Relaxed surfaces of In3Zr6N4 (P-6m2)

Miller indices refer to the conventional cell with roughly a = 3.3 Å, c = 23.4 Å. A slab's termination, or an adsorbate's site, needn't be the most stable one. Unless it was free, the lattice is the bulk crystal's, which may come from another functional.

A (0001) slab (3 In, 4 N and 6 Zr atoms), relaxed in r2SCAN:
13
Lattice="3.2643 0 0 -1.6322 2.827 0 0 0 35.3034" pbc="T T F"
In 0 0 7.461
Zr 1.632 0.942 9.937
N 0 1.885 11.266
Zr 0 0 12.571
N 1.632 0.942 13.866
Zr 0 1.885 15.165
In 0 0 17.652
Zr 0 1.885 20.139
N 1.632 0.942 21.437
Zr 0 0 22.732
N 0 1.885 24.038
Zr 1.632 0.942 25.366
In 0 0 27.842
